Relaxed structures: amorphous Ge30As24Se31Te15

A learned potential made each cell by melting and quenching, and DFT then relaxed it at 0 K.

A cell of the glass, with its volume free (24 As, 30 Ge, 31 Se and 15 Te atoms), relaxed in r2SCAN+rVV10:
100
Lattice="14.1433 0 0 0 14.1433 0 0 0 14.1433" pbc="T T T"
Se 1.309 9.791 0
As 9.534 1.555 0.158
As 13.837 3.353 0.187
Ge 9.484 6.108 0.215
Ge 6.093 4.672 0.264
Te 5.761 7.373 0.423
Te 11.804 0.089 0.518
Ge 8.201 8.37 0.658
Ge 13.858 11.474 1.088
As 8.01 14.067 1.205
As 9.58 12.162 1.397
As 3.423 12.255 1.513
As 1.281 13.417 1.756
As 10.921 4.831 1.863
As 13.721 6.841 2.093
Ge 1.076 8.763 2.082
Ge 9.297 3.028 2.219
Ge 0.345 3.297 2.603
Se 7.204 4.09 2.641
Se 7.729 10.958 2.64
Te 2.738 2.148 2.744
As 3.23 5.459 2.814
Se 5.016 13.519 2.836
Te 3.421 8.085 3.343
Se 11.047 8.57 3.301
Se 13.963 10.308 3.313
As 0.851 5.472 3.644
Te 12.707 1.782 3.748
Ge 10.69 6.244 3.862
Se 7.309 7.574 3.9
Ge 8.885 9.341 3.94
Se 11.333 12.432 4.049
Se 8.949 1.523 4.205
As 0.844 13.22 4.178
Ge 6.447 2.186 4.376
As 2.551 11.523 4.842
Ge 9.036 12.785 5.028
Ge 3.927 13.535 4.978
As 2.111 1.089 5.075
As 3.734 4.468 5.055
Se 12.313 5.531 5.493
Te 8.74 6.254 5.532
Ge 11.773 3.182 5.808
Ge 2.527 7.952 5.89
Se 8.922 10.271 6.208
As 5.623 5.527 6.317
Ge 11.859 12.192 6.347
Se 0.451 8.974 6.501
Te 6.036 13.915 6.456
Ge 9.537 2.115 6.646
Se 6.811 3.413 6.641
As 2.116 5.609 6.569
Te 4.684 9.151 6.827
As 11.242 9.87 6.906
Ge 1.452 11.107 7.038
Se 10.157 13.664 7.231
Se 13.917 12.817 7.378
Se 13.414 2.74 7.506
Ge 4.798 1.82 7.775
As 3.994 5.243 8.18
Se 2.647 0.121 8.578
Te 9.817 4.663 8.867
Ge 4.364 7.576 8.91
Ge 2.959 10.768 9.059
Ge 12.351 4.013 9.243
Ge 5.059 12.442 9.19
Te 13.83 6.157 9.317
As 10.626 10.352 9.255
Te 9.941 7.748 9.488
Se 7.067 11.046 9.607
Se 6.329 1.113 9.704
Se 2.492 8.541 9.972
Se 1.436 3.446 10.05
Se 6.349 7.35 10.198
Te 12.741 0.257 10.301
Te 9.455 2.246 10.277
As 12.891 10.076 10.256
Ge 2.597 1.392 10.477
Ge 12.241 7.674 10.708
As 11.891 2.572 11.249
Se 1.83 11.7 11.182
Ge 4.863 1.96 11.333
Ge 6.671 9.466 11.293
Te 4.987 4.556 11.521
As 4.143 11.989 11.644
Se 9.262 13.243 11.721
Ge 2.415 4.359 12.024
Ge 11.571 13.141 12.276
Se 8.674 9.231 12.527
Se 12.387 10.902 12.517
Te 1.425 0.46 12.695
Se 1.756 6.502 12.807
Se 4.848 9.956 12.771
Se 11.911 6.805 13.006
Se 8.23 4.435 13.191
Ge 3.776 13.537 13.547
Se 5.341 1.183 13.552
As 8.043 12.303 13.584
As 2.054 2.798 13.888
Ge 13.966 5.816 14.023

A cell of the glass, with its volume free (24 As, 30 Ge, 31 Se and 15 Te atoms), relaxed in r2SCAN+rVV10:
100
Lattice="14.1679 0 0 0 14.1679 0 0 0 14.1679" pbc="T T T"
Ge 11.096 3.647 0.158
As 9.43 6.776 0.316
Se 4.578 12.657 0.404
Se 9.315 2.128 0.47
Ge 13.072 2.295 0.673
Ge 11.904 10.471 0.678
As 7.322 5.54 0.767
As 3.042 8.979 0.856
Se 14.117 9.802 1.168
Te 2.763 6.49 1.644
Ge 12.743 14.114 1.572
As 13.5 5.887 1.815
Se 0.244 3.643 2.115
Te 10.798 5.38 2.166
Se 10.301 10.01 2.378
As 0.874 13.738 2.368
Se 7.511 0.166 2.546
Ge 5.74 12.745 2.476
Ge 0.811 11.268 2.866
As 3.217 10.436 2.983
Te 4.681 3.096 3.104
Se 6.756 10.745 3.325
Se 10.998 13.85 3.296
Te 6.339 7.055 3.693
Ge 6.94 4.353 4.031
Ge 3.769 7.001 4.005
Ge 11.183 11.44 4.049
Se 4.018 13.3 4.031
As 14.119 6.924 4.085
Se 11.851 3.218 4.521
Te 0.589 0.56 4.835
Ge 5.015 1.166 4.79
As 7.402 0.226 4.948
Se 2.94 9.035 4.88
Te 13.506 10.828 4.997
Ge 12.204 0.947 5.081
As 0.886 4.826 5.213
Te 11.801 7.259 5.217
As 9.596 3.732 5.309
Ge 7.501 11.818 5.318
Se 3.096 5.654 5.866
Se 9.739 11.17 5.936
Se 6.718 4.291 6.54
Ge 8.861 1.689 6.636
Ge 5.843 6.585 6.682
Se 3.833 1.557 6.769
Se 2.365 11.663 6.758
Se 10.959 0.507 7.013
Se 8.158 7.663 7.066
Se 6.181 10.76 7.08
Ge 12.302 6.087 7.446
As 0.094 4.639 7.564
Te 10.474 4.121 7.844
Ge 2.694 13.836 7.923
Se 0.236 8.752 8.068
As 6.38 0.039 8.332
Ge 0.694 11.047 8.328
Se 12.88 12.318 8.268
As 2.635 8.027 8.444
As 7.927 9.834 8.476
Ge 9.224 6.282 8.757
Ge 1.656 5.766 9.186
Te 11.34 7.752 9.249
Se 5.098 7.046 9.342
Se 0.7 1.227 9.363
Se 3.484 4.17 9.385
As 4.541 12.972 9.412
Se 6.686 2.089 9.502
Te 8.159 12.704 9.76
Ge 6.471 8.737 10.246
As 7.569 5.445 10.328
Ge 2.578 2.254 10.512
As 12.403 4.288 10.524
Se 1.687 11.409 10.512
Ge 12.395 12.548 10.627
Ge 2.714 9.186 10.673
Te 10.994 0.596 10.75
Ge 13.146 2.027 10.872
As 3.806 0.197 11.238
Te 10.348 10.885 11.212
Te 0.137 5.936 11.302
As 9.09 3.844 11.419
Ge 5.994 1.119 11.565
As 4.919 10.009 11.692
As 7.91 7.417 11.796
As 7.728 13.618 12.158
Se 2.072 7.856 12.415
Ge 13.996 11.651 12.412
As 10.805 5.266 12.451
Se 2.097 3.009 12.736
Te 11.64 8.949 12.755
Ge 0.221 1.589 12.92
As 5.963 6.444 13.041
Ge 6.214 11.84 12.97
Se 5.684 2.563 13.395
Se 1.092 13.573 13.351
Ge 7.8 3.609 13.511
Ge 5.285 8.692 13.822
Te 7.581 9.967 14.15
Se 11.634 12.736 14.058

A cell of the glass, with its volume free (24 As, 30 Ge, 31 Se and 15 Te atoms), relaxed in r2SCAN+rVV10:
100
Lattice="14.2689 0 0 0 14.2689 0 0 0 14.2689" pbc="T T T"
Ge 13.691 2.434 0.055
Se 12.965 12.874 0.13
Te 7.094 4.006 0.393
Ge 11.531 10.94 0.454
Se 9.217 11.268 0.474
Ge 9.429 13.815 0.609
Te 0.568 7.668 0.81
As 1.229 10.191 0.829
Se 3.171 4.556 0.896
Se 10.667 7.068 0.934
Se 13.493 4.569 1.218
Ge 3.554 10.075 1.722
Se 0.652 1.325 1.808
Ge 4.901 3.217 1.973
Te 7.403 0.287 2.274
Ge 13.381 13.866 2.256
As 4.272 7.842 2.632
Se 11.97 9.998 2.58
Se 11.086 0.061 2.934
Ge 0.009 10.487 2.945
Se 3.626 12.175 2.851
Ge 1.891 7.249 3.026
Se 3.864 1.363 3.222
Se 9.857 3.896 3.192
Se 7.038 10.611 3.226
Se 1.584 5.006 3.793
Se 8.78 7.369 4.012
Se 0.099 12.633 4.003
Te 5.786 4.709 4.073
Ge 10.916 2.06 4.237
Ge 5.26 11.569 4.457
Ge 8.212 13.395 4.478
Ge 9.045 10.77 4.727
Te 0.75 8.834 4.776
Ge 10.062 5.579 4.969
As 5.141 2.041 5.095
Ge 4.864 8.165 5.063
As 12.528 5.969 5.209
As 13.135 2.388 5.26
Ge 3.465 4.895 5.253
Se 9.068 1.357 5.678
Ge 7.274 7.873 5.832
Te 5.933 13.54 6.037
Se 4.163 10.206 6.056
Se 3.18 2.85 6.378
Se 3.46 6.858 6.565
Se 12.138 7.731 6.777
Se 7.949 9.93 6.806
Te 12.832 0.42 6.948
As 12.468 4.098 6.897
As 9.287 4.989 7.243
As 0.727 11.152 7.183
As 7.131 6.05 7.452
Ge 10.245 0.391 7.555
Se 9.922 12.348 7.757
Te 0.489 4.164 8.173
As 2.237 9.466 8.259
Se 2.144 0.595 8.501
As 10.992 6.419 8.466
Ge 5.687 11.873 8.834
As 13.23 10.589 8.899
Ge 1.476 12.671 8.977
Se 9.136 1.625 9.218
Ge 0.014 1.634 9.271
As 9.834 8.371 9.376
Te 4.03 3.791 9.707
Ge 7.582 7.164 9.712
As 0.418 8.764 9.863
As 3.165 11.11 9.917
Se 5.551 14.114 9.858
As 3.172 6.258 10.033
Ge 10.099 11.841 10.182
Se 13.684 12.607 10.216
Se 8.336 4.926 10.695
Ge 9.76 0.006 10.916
Ge 10.783 3.839 10.913
As 4.859 7.917 10.921
Te 7.526 11 10.9
Se 11.853 0.951 11.616
Te 12.517 6.056 11.604
As 1.534 10.123 11.589
Ge 10.721 8.015 11.68
Ge 6.441 13.216 11.845
As 4.915 2.826 11.942
Se 1.995 6.162 12.104
Te 0.982 2.715 12.177
Te 12.491 9.783 12.545
Se 8.12 0.512 12.63
As 2.99 8.345 12.601
Te 2.748 13.517 12.583
Ge 7.86 5.834 12.891
As 5.704 7.018 13.025
As 3.073 1.756 13.346
Se 10.31 3.631 13.461
Ge 4.814 4.781 13.452
As 9.137 7.847 13.544
Te 5.132 10.456 13.883
As 4.965 13.074 13.879
Ge 11.422 1.339 13.995
Ge 11.827 5.379 14.053

A cell of the glass, with its volume free (24 As, 30 Ge, 31 Se and 15 Te atoms), relaxed in r2SCAN+rVV10:
100
Lattice="14.2461 0 0 0 14.2461 0 0 0 14.2461" pbc="T T T"
Se 1.014 8.277 0.145
Ge 6.283 10.164 0.067
Ge 8.758 10.559 0.331
As 13.289 5.162 0.576
Ge 0.238 0.335 0.715
Ge 4.992 7.262 0.741
Ge 2.577 6.612 0.795
Te 12.586 10.768 0.823
Ge 5.374 13.504 0.824
Se 8.454 2.501 0.907
Se 7.7 13.438 0.941
As 12.215 1.211 1.109
Se 1.616 2.119 1.509
Se 6.131 5.225 1.462
As 10.392 12.057 1.508
Se 9.141 8.556 1.61
Se 5.369 9.174 2.219
Te 1.15 12.789 2.293
Se 9.755 5.571 2.673
As 13.18 4.086 2.811
Se 2.186 5.541 2.868
As 10.771 3.382 3.029
Se 4.814 12.776 3.028
Se 11.753 0.132 3.199
As 12.705 9.579 3.153
Ge 7.44 8.246 3.325
Te 1.043 9.351 3.306
Ge 7.508 5.552 3.68
As 12.757 6.287 3.862
Se 4.867 2.257 4.055
Ge 13.837 13.665 4.172
Ge 5.837 0.173 4.449
Se 8.141 0.663 4.476
Ge 7.198 2.977 4.51
As 0.87 6.946 4.461
As 10.103 9.885 4.775
Se 0.623 1.374 5.163
Te 7.571 10.18 5.187
As 13.251 11.454 5.257
Se 10.946 3.043 5.404
Te 4.816 6.884 5.53
Ge 12.03 5.091 5.915
Te 10.807 12.12 5.963
Se 2.168 12.113 6.239
Te 1.782 4.448 6.457
Se 13.264 8.573 6.512
Ge 10.947 8.435 6.647
Te 5.912 13.204 6.787
Se 10.12 6.222 6.852
Se 6.956 3.408 7.023
As 2.206 8.815 7.098
As 4.664 8.981 7.137
Ge 0.02 12.542 7.318
Ge 5.914 5.433 7.396
Ge 0.443 0.78 7.474
Ge 13.684 4.385 7.617
Ge 3.561 13.109 7.848
Ge 1.881 6.536 8.071
As 8.712 11.461 8.276
Se 13.1 2.253 8.554
Te 2.717 1.148 8.725
Se 7.309 6.903 8.692
Ge 8.837 1.191 9.043
Te 10.583 9.734 9.018
As 13.852 6.408 9.067
Ge 1.934 10.096 9.202
Te 4.025 5.717 9.433
As 5.311 8.059 9.403
Se 14.199 11.396 9.43
Se 3.802 11.523 9.632
Se 9.94 13.154 9.573
Te 6.325 0.345 10.103
As 7.13 10.763 10.125
Ge 8.711 4.047 10.256
As 8.687 8.971 10.867
As 10.171 6.024 11.083
Se 2.495 8.684 11.054
Se 9.899 2.009 11.159
As 12.096 4.452 11.248
As 0.163 5.419 11.238
Ge 8.122 12.792 11.363
Se 13.017 9.162 11.585
Te 0.507 2.267 11.852
Se 6.739 3.978 11.957
Ge 0.535 7.713 12.1
Te 12.493 13.116 12.053
Ge 6.54 1.561 12.406
As 9.93 10.379 12.443
As 0.66 13.998 12.621
Se 5.935 8.169 12.987
Ge 8.67 0.725 13.417
Se 2.814 4.895 13.44
Ge 11.538 8.677 13.503
As 11.466 4.016 13.612
As 9.99 6.056 13.556
Se 4.658 11.735 13.6
Te 4.474 1.478 14.02
Ge 10.905 13.841 14.013
Ge 0.858 3.616 14.074
Ge 7.984 4.55 14.071

A cell of the glass, with its volume free (24 As, 30 Ge, 31 Se and 15 Te atoms), relaxed in r2SCAN+rVV10:
100
Lattice="14.1452 0 0 0 14.1452 0 0 0 14.1452" pbc="T T T"
As 8.364 4.782 0.033
Se 3.152 7.64 0.244
Se 2.426 1.631 0.274
Te 9.641 9.927 0.484
Te 12.262 1.927 0.585
Se 13.443 12.287 0.748
As 9.616 1.854 0.841
Ge 5.068 3.998 0.832
Te 9.677 13.294 0.855
As 1.352 3.657 1.172
As 5.169 10.935 1.181
Se 6.11 1.885 1.308
Ge 12.188 10.178 1.296
As 6.634 5.85 1.418
As 11.318 6.956 1.751
Ge 3.706 9.092 2.109
Se 3.308 4.351 2.377
Se 7.079 11.086 2.618
Se 1.823 10.342 2.692
As 11.347 4.764 2.889
As 4.139 13.597 2.949
Se 0.656 6.745 3.014
As 7.283 2.685 3.245
As 9.564 6.39 3.347
Se 12.718 9.548 3.552
Ge 6.306 13.033 3.831
Te 0.186 1.597 3.902
Se 4.434 7.593 3.904
Se 11.807 13.18 4.114
As 8.118 0.519 4.169
As 3.61 1.452 4.323
Ge 3.51 11.472 4.265
Ge 13.176 5.571 4.351
Ge 2.301 6.928 4.734
As 5.547 2.916 4.977
Ge 11.67 11.005 5.106
Ge 0.151 3.646 5.357
Ge 10.259 7.403 5.483
Se 9.548 9.743 5.732
Se 10.791 2.571 5.846
Te 2.488 4.647 6.048
Ge 11.423 0.295 6.119
Te 1.92 12.587 6.121
As 7.172 1.562 6.246
Se 12.502 6.974 6.172
Te 6.263 11.759 6.169
Se 1.644 8.61 6.39
As 3.204 0.633 6.609
As 3.971 9.626 6.708
Se 8.718 6.093 6.753
Se 9.585 13.217 7.088
Ge 5.532 14.061 7.104
Ge 12.795 2.952 7.194
Ge 5.345 7.473 7.296
Te 12.814 10.975 7.406
As 13.386 0.543 7.618
Ge 1.245 6.728 8.134
Ge 10.238 10.411 8.239
Te 5.259 3.453 8.736
Se 3.61 6.654 8.947
Ge 8.77 7.144 8.917
Se 3.728 10.512 8.992
Te 12.295 4.75 9.068
Se 10.953 8.13 9.064
Se 9.054 2.037 9.246
Te 6.833 8.801 9.201
Ge 9.967 14.015 9.304
Se 5.907 13.673 9.457
Ge 1.266 11.024 9.629
Se 1.425 3.779 9.721
Se 12.29 0.295 9.755
Ge 6.784 1.672 9.889
Se 9.008 5.194 10.327
Te 0.802 8.403 10.34
Ge 3.5 2.907 10.584
Ge 3.532 8.555 10.645
Se 9.172 12.336 10.79
Se 3.02 0.593 10.978
As 12.134 3.489 11.418
Se 12.313 11.088 11.44
Ge 12.06 8.539 11.616
Se 5.279 6.069 11.816
As 0.487 3.349 11.858
Ge 7.331 4.685 11.949
As 6.707 2.297 12.247
Te 2.29 11.492 12.204
As 1.166 0.956 12.474
As 9.124 1.816 12.525
As 9.651 8.404 12.517
Ge 8.364 13.599 12.697
Ge 3.85 4.162 12.766
Se 12.202 5.501 12.754
Ge 14.083 10.88 12.969
Te 5.909 13.207 12.98
As 1.626 5.143 13.262
Te 6.291 9.777 13.263
Ge 11.895 13.714 13.39
Ge 10.163 6.397 13.788
Ge 5.484 7.351 13.933
Se 13.641 8.77 14.11

A cell of the glass, with its volume free (24 As, 30 Ge, 31 Se and 15 Te atoms), relaxed in r2SCAN+rVV10:
100
Lattice="14.3977 0 0 0 14.3977 0 0 0 14.3977" pbc="T T T"
Te 9.883 0.562 0.048
Se 8.531 11.07 0.141
Te 3.15 11.38 0.247
Ge 5.403 8.441 0.373
Ge 13.541 1.9 0.8
As 2.367 0.479 0.894
As 13.968 12.739 0.854
As 5.816 13.796 1.014
As 4.666 3.631 1.09
Te 14.161 8.909 1.072
Se 6.466 6.545 1.345
Te 7.139 2.88 1.49
Ge 0.91 4.863 1.533
As 2.439 6.892 1.789
Ge 1.08 11.008 1.763
Ge 6.893 11.731 1.789
Se 11.949 3.259 1.937
As 12.933 5.462 1.883
As 3.707 13.179 2.118
Se 10.561 8.277 2.238
As 0.32 0.238 2.264
Te 11.814 12.286 2.282
Ge 3.2 2.205 2.399
Ge 4.478 5.663 2.392
As 5.254 9.922 2.443
Ge 12.316 9.757 2.682
Ge 6.425 0.838 2.941
Te 9.319 5.066 3.188
Se 1.543 3.565 3.446
Se 8.526 12.199 3.509
Se 7.068 9.199 3.883
Se 1.809 10.927 4.064
Se 4.399 1.274 4.197
Ge 10.877 6.88 4.218
As 13.264 5.989 4.315
As 6.885 6.814 4.418
Se 10.068 1.271 4.596
Ge 7.782 0.735 5.028
Te 4.457 5.939 4.975
Se 12.971 9.473 4.984
As 14.12 11.594 5.074
Ge 9.369 3.47 5.271
As 12.773 3.738 5.265
As 5.016 11.89 5.521
Ge 7.37 12.735 5.582
Se 7.208 2.857 6.032
Te 9.913 8.491 6.067
Te 11.082 12.713 6.504
As 10.898 4.822 6.65
Se 2.208 3.243 6.735
Se 3.761 13.493 6.83
Te 7.873 6.824 6.882
As 5.553 9.862 6.894
Ge 14.343 3.934 7.127
Te 3.145 8.988 7.305
Ge 8.773 12.291 7.53
Ge 0.217 11.373 7.553
Ge 10.624 0.54 8.132
Se 14.171 13.713 8.191
Se 14.064 6.024 8.276
Se 12.937 9.938 8.481
Se 10.279 3.815 8.729
Se 8.249 14.265 8.703
As 8.343 10.239 8.848
Se 13.624 2.477 8.897
Se 5.094 2.571 8.875
Ge 2.262 10.898 8.853
Ge 2.697 2.567 8.985
As 5.956 10.736 9.193
As 3.69 12.904 9.165
Ge 1.83 0.196 9.455
Se 10.751 7.594 9.53
Ge 14.122 4.47 10.116
Te 5.395 8.357 10.336
Se 11.097 13.853 10.445
Se 2.11 4.328 10.507
Ge 10.667 5.399 10.537
Ge 13.305 13.138 10.484
Ge 13.508 10.623 10.689
Se 8.19 2.475 10.974
As 9.173 11.19 10.979
Ge 5.758 2.924 11.168
Te 1.561 9.898 11.164
Ge 10.184 8.977 11.392
As 11.877 2.409 11.666
Ge 8.405 5.315 11.681
Te 0.791 14.386 11.846
As 12.64 4.771 12.058
Te 5.512 5.342 12.112
Se 4.241 1.721 12.541
Se 12.269 9.592 12.464
As 7.209 11.282 12.526
Ge 6.642 8.916 12.581
Ge 9.713 2.59 12.864
Se 8.772 7.729 12.941
Ge 3.414 3.975 13.181
As 12.368 0.669 13.422
Se 9.35 4.67 13.867
Se 3.222 7.603 14.017
Se 0.754 3.324 14.078
